Relaxed point defects in Mn2Fe3Ga3 (Pmmm)

Each is one defect in a periodic cell, named by the atoms that it adds and removes. Nearby atoms may have rearranged, and its site needn't be the most stable one. Unless it was free, the lattice is the bulk crystal's, which may come from another functional.

One Mn vacancy (Fe24Ga24Mn15, net moment 104.2 μB), relaxed in r2SCAN:
63
Lattice="7.3909 7.2687 0 7.3909 -7.2687 0 0 -7.2687 -7.7105" pbc="T T T"
Fe 7.391 -12.733 -7.689
Fe 3.692 -9.083 -7.709
Fe 11.089 -9.083 -7.709
Fe 1.844 -7.259 -7.695
Fe 12.938 -7.259 -7.695
Fe 3.698 -5.455 -7.708
Fe 7.391 -5.454 -7.706
Fe 11.083 -5.455 -7.708
Fe 5.562 -3.643 -7.702
Fe 9.22 -3.643 -7.702
Fe 7.391 -1.796 -7.666
Ga 5.54 -9.088 -5.888
Ga 9.241 -9.088 -5.888
Ga 5.54 -5.465 -5.863
Ga 9.241 -5.465 -5.863
Ga 1.857 -5.442 -5.86
Ga 12.924 -5.442 -5.86
Ga 5.554 -1.81 -5.875
Ga 9.227 -1.81 -5.875
Mn 7.391 -10.892 -5.771
Mn 3.684 -7.279 -5.764
Mn 7.391 -7.279 -5.77
Mn 11.098 -7.279 -5.764
Mn 3.719 -3.624 -5.766
Mn 11.062 -3.624 -5.766
Fe 7.391 0.022 -5.825
Mn 7.391 -3.637 -5.747
Fe 7.391 -9.081 -3.853
Ga 5.529 -7.308 -3.852
Ga 9.252 -7.308 -3.852
Fe 3.684 -5.454 -3.857
Fe 7.391 -5.458 -3.852
Fe 11.097 -5.454 -3.857
Ga 1.856 -3.597 -3.855
Ga 5.574 -3.614 -3.85
Ga 9.208 -3.614 -3.85
Ga 12.926 -3.597 -3.855
Fe 3.755 -1.819 -3.856
Fe 11.026 -1.819 -3.856
Ga 5.603 -0.046 -3.879
Ga 9.178 -0.046 -3.879
Fe 7.391 1.795 -3.887
Mn 7.391 -3.644 -1.952
Mn 7.391 -0.002 -1.959
Mn 7.391 -7.275 -1.935
Mn 3.708 -3.628 -1.94
Mn 11.073 -3.628 -1.94
Mn 3.72 -0.011 -1.946
Mn 11.061 -0.011 -1.946
Mn 7.391 3.639 -1.941
Ga 5.537 -5.469 -1.839
Ga 9.244 -5.469 -1.839
Ga 1.846 -1.816 -1.82
Ga 5.538 -1.822 -1.821
Ga 9.243 -1.822 -1.821
Ga 12.935 -1.816 -1.82
Ga 5.543 1.827 -1.849
Ga 9.238 1.827 -1.849
Fe 5.549 -3.655 -0.004
Fe 9.232 -3.655 -0.004
Fe 7.391 -1.822 -0.033
Fe 5.555 0.015 -0.006
Fe 9.226 0.015 -0.006

One Fe vacancy (Fe23Ga24Mn16, net moment 104.5 μB), relaxed in r2SCAN:
63
Lattice="7.3909 7.2687 0 7.3909 -7.2687 0 0 -7.2687 -7.7105" pbc="T T T"
Fe 7.391 -12.72 -7.677
Fe 5.548 -10.887 -7.706
Fe 9.234 -10.887 -7.706
Fe 1.843 -7.285 -7.706
Fe 12.939 -7.285 -7.706
Ga 5.539 -9.075 -5.862
Ga 9.243 -9.075 -5.862
Ga 1.854 -5.452 -5.888
Ga 5.541 -5.452 -5.885
Ga 9.241 -5.452 -5.885
Ga 12.928 -5.452 -5.888
Ga 5.539 -1.828 -5.862
Ga 9.243 -1.828 -5.862
Mn 7.391 -10.902 -5.755
Mn 3.68 -7.261 -5.765
Mn 7.391 -7.26 -5.771
Mn 11.102 -7.261 -5.765
Mn 3.68 -3.642 -5.765
Mn 7.391 -3.643 -5.771
Mn 11.102 -3.642 -5.765
Mn 7.391 -0.001 -5.755
Fe 7.391 -9.086 -3.855
Ga 5.533 -7.23 -3.855
Ga 9.249 -7.23 -3.855
Fe 3.642 -5.452 -3.855
Fe 7.391 -5.452 -3.855
Fe 11.14 -5.452 -3.855
Ga 1.814 -3.665 -3.855
Ga 5.533 -3.673 -3.855
Ga 9.249 -3.673 -3.855
Ga 12.968 -3.665 -3.855
Fe 3.695 -1.817 -3.855
Fe 7.391 -1.817 -3.855
Fe 11.086 -1.817 -3.855
Ga 5.577 0.031 -3.855
Ga 9.205 0.031 -3.855
Mn 7.391 -0.001 -1.955
Mn 7.391 3.636 -1.955
Mn 7.391 -7.26 -1.94
Mn 3.68 -3.642 -1.945
Mn 7.391 -3.643 -1.94
Mn 11.102 -3.642 -1.945
Mn 3.711 0.008 -1.945
Mn 11.071 0.008 -1.945
Ga 5.541 -5.452 -1.826
Ga 9.241 -5.452 -1.826
Ga 1.852 -1.806 -1.848
Ga 5.539 -1.828 -1.848
Ga 9.243 -1.828 -1.848
Ga 12.929 -1.806 -1.848
Ga 5.537 1.817 -1.823
Ga 9.245 1.817 -1.823
Fe 3.695 -1.817 0
Fe 7.391 -1.817 0
Fe 11.086 -1.817 0
Fe 5.548 -0.016 -0.005
Fe 9.234 -0.016 -0.005
Fe 3.695 1.817 0
Fe 7.391 1.817 -0.033
Fe 11.086 1.817 0
Fe 5.548 3.65 -0.005
Fe 9.234 3.65 -0.005
Fe 7.391 5.452 0

One Ga vacancy (Fe24Ga23Mn16, net moment 107.9 μB), relaxed in r2SCAN:
63
Lattice="7.3909 7.2687 0 7.3909 -7.2687 0 0 -7.2687 -7.7105" pbc="T T T"
Fe 3.673 -9.087 -7.706
Fe 1.84 -7.249 -7.706
Fe 5.538 -7.244 -7.709
Fe 3.671 -5.439 -7.708
Fe 5.54 -3.648 -7.707
Fe 9.225 -3.641 -7.703
Fe 7.394 -1.817 -7.684
Ga 5.537 -9.083 -5.902
Ga 9.233 -9.071 -5.881
Ga 9.239 -5.458 -5.86
Ga 5.534 -5.444 -5.87
Ga 12.927 -5.438 -5.873
Ga 5.521 -1.823 -5.906
Mn 7.39 -10.887 -5.776
Mn 3.69 -7.265 -5.764
Mn 7.379 -7.264 -5.772
Mn 11.107 -7.272 -5.767
Ga 1.833 -5.485 -5.815
Mn 3.685 -3.626 -5.767
Mn 7.39 -3.62 -5.752
Mn 11.066 -3.623 -5.769
Ga 9.24 -1.768 -5.839
Mn 7.377 -0.006 -5.768
Fe 7.333 -9.073 -3.855
Ga 9.242 -7.3 -3.855
Ga 5.529 -7.247 -3.855
Fe 3.64 -5.467 -3.855
Fe 11.091 -5.452 -3.855
Fe 7.409 -5.431 -3.855
Ga 1.841 -3.568 -3.855
Ga 5.55 -3.617 -3.855
Ga 9.205 -3.573 -3.855
Ga 12.924 -3.628 -3.855
Fe 3.747 -1.808 -3.855
Fe 11.075 -1.788 -3.855
Ga 5.611 -0.06 -3.855
Fe 9.213 -0.034 -3.855
Fe 7.404 1.803 -3.855
Mn 7.39 -3.62 -1.959
Mn 7.379 -7.264 -1.938
Ga 9.239 -5.458 -1.85
Mn 3.685 -3.626 -1.944
Mn 11.066 -3.623 -1.941
Ga 9.24 -1.768 -1.872
Mn 3.716 -0.003 -1.944
Mn 7.377 -0.006 -1.943
Mn 11.081 0.004 -1.947
Ga 9.224 1.784 -1.896
Mn 7.39 3.65 -1.934
Ga 5.534 -5.444 -1.84
Ga 1.842 -1.802 -1.83
Ga 5.521 -1.823 -1.805
Ga 12.928 -1.814 -1.809
Ga 5.536 1.831 -1.838
Fe 7.4 -5.439 -0.001
Fe 5.54 -3.648 -0.004
Fe 9.225 -3.641 -0.008
Fe 7.394 -1.817 -0.026
Fe 11.064 -1.819 -0.004
Fe 9.231 0.02 -0.005
Fe 12.929 0.025 -0.001
Fe 7.4 1.83 0.001
Fe 11.062 1.829 -0.003
